Relaxed point defects in Sc5Pt3 (P63/mcm)

Each is one defect in a periodic cell, named by the atoms that it adds and removes. Nearby atoms may have rearranged, and its site needn't be the most stable one. Unless it was free, the lattice is the bulk crystal's, which may come from another functional.

One Sc vacancy (Pt18Sc29), relaxed in r2SCAN:
47
Lattice="4.0047 -6.9364 5.5883 -8.0095 0 5.5883 -4.0047 -6.9364 -5.5883" pbc="T T T"
Pt -1.608 -2.738 -1.555
Sc -3.05 -5.206 -1.489
Pt -8.825 -6.976 -1.37
Sc -5.973 -6.938 -1.399
Pt -1.639 -11.2 -1.263
Sc -3.075 -8.631 -1.329
Sc -7.912 -4.68 0
Sc 0 -4.512 0
Sc -8.009 -9.249 0.187
Sc -1.003 -12.22 1.329
Pt -2.509 -9.693 1.263
Sc -2.072 -6.894 1.329
Pt 0.87 -6.853 1.263
Sc -4.988 -5.232 1.399
Pt -2.445 -4.155 1.37
Pt -6.38 -2.742 1.37
Sc -0.985 -1.704 1.399
Sc -5.026 -8.629 1.489
Sc -10.038 -6.974 1.489
Pt -6.442 -11.111 1.555
Pt -7.18 -6.96 1.555
Sc 0 -9.249 2.262
Sc -4.005 -11.544 2.794
Sc -8.024 -4.633 2.794
Sc 0.014 -4.633 2.794
Sc -4.005 -2.312 2.794
Sc -8.009 -9.249 3.326
Pt -1.567 -11.111 4.033
Pt -0.829 -6.96 4.033
Sc -2.984 -8.629 4.1
Sc 2.029 -6.974 4.1
Sc -3.022 -5.232 4.189
Pt -5.565 -4.155 4.218
Pt -1.629 -2.742 4.218
Sc -7.025 -1.704 4.189
Sc -7.007 -12.22 4.259
Pt -5.5 -9.693 4.325
Pt -8.88 -6.853 4.325
Sc -5.937 -6.894 4.259
Sc 0 -9.249 5.401
Sc -0.097 -4.68 5.588
Pt -6.37 -11.2 6.852
Sc -4.934 -8.631 6.917
Pt 0.816 -6.976 6.958
Sc -2.037 -6.938 6.988
Sc -4.96 -5.206 7.077
Pt -6.401 -2.738 7.143

One Pt vacancy (Pt17Sc30), relaxed in r2SCAN:
47
Lattice="4.0047 -6.9364 5.5883 -8.0095 0 5.5883 -4.0047 -6.9364 -5.5883" pbc="T T T"
Sc -5.901 -6.936 -1.627
Pt -1.567 -11.093 -1.472
Sc -3.008 -8.621 -1.515
Pt -8.743 -6.936 -1.538
Sc -3.008 -5.252 -1.515
Pt -1.567 -2.78 -1.472
Pt -0.828 -6.936 -1.107
Pt -5.545 -9.604 -1.04
Pt -5.545 -4.269 -1.04
Pt -2.425 -9.639 1.028
Pt -2.425 -4.234 1.028
Sc -0.916 -12.209 1.144
Sc -0.916 -1.664 1.144
Sc -10.089 -6.936 1.223
Pt -6.396 -11.045 1.479
Sc -4.942 -8.65 1.496
Sc -2.031 -6.936 1.498
Pt 0.824 -6.936 1.503
Sc -4.942 -5.223 1.496
Pt -6.396 -2.828 1.479
Sc -3.669 -11.391 2.779
Sc -0.256 -9.408 2.789
Sc -8.01 -9.076 2.842
Sc -8.01 -4.797 2.842
Sc -0.256 -4.465 2.789
Sc -3.669 -2.482 2.779
Sc -6.983 -12.164 4.095
Pt -5.54 -9.653 4.061
Pt -0.857 -6.936 4.081
Sc 2.053 -6.936 4.079
Pt -5.54 -4.22 4.061
Sc -6.983 -1.709 4.095
Sc -3.03 -8.607 4.438
Sc -3.03 -5.265 4.438
Sc -5.905 -6.936 4.484
Sc -4.089 -11.559 5.567
Sc -7.833 -9.297 5.619
Sc 0.004 -9.101 5.58
Sc 0.004 -4.772 5.58
Sc -7.833 -4.576 5.619
Sc -4.089 -2.314 5.567
Pt -6.384 -11.171 7.085
Sc -4.949 -8.653 7.115
Sc -2.011 -6.936 7.081
Pt 0.89 -6.936 7.066
Sc -4.949 -5.219 7.115
Pt -6.384 -2.702 7.085
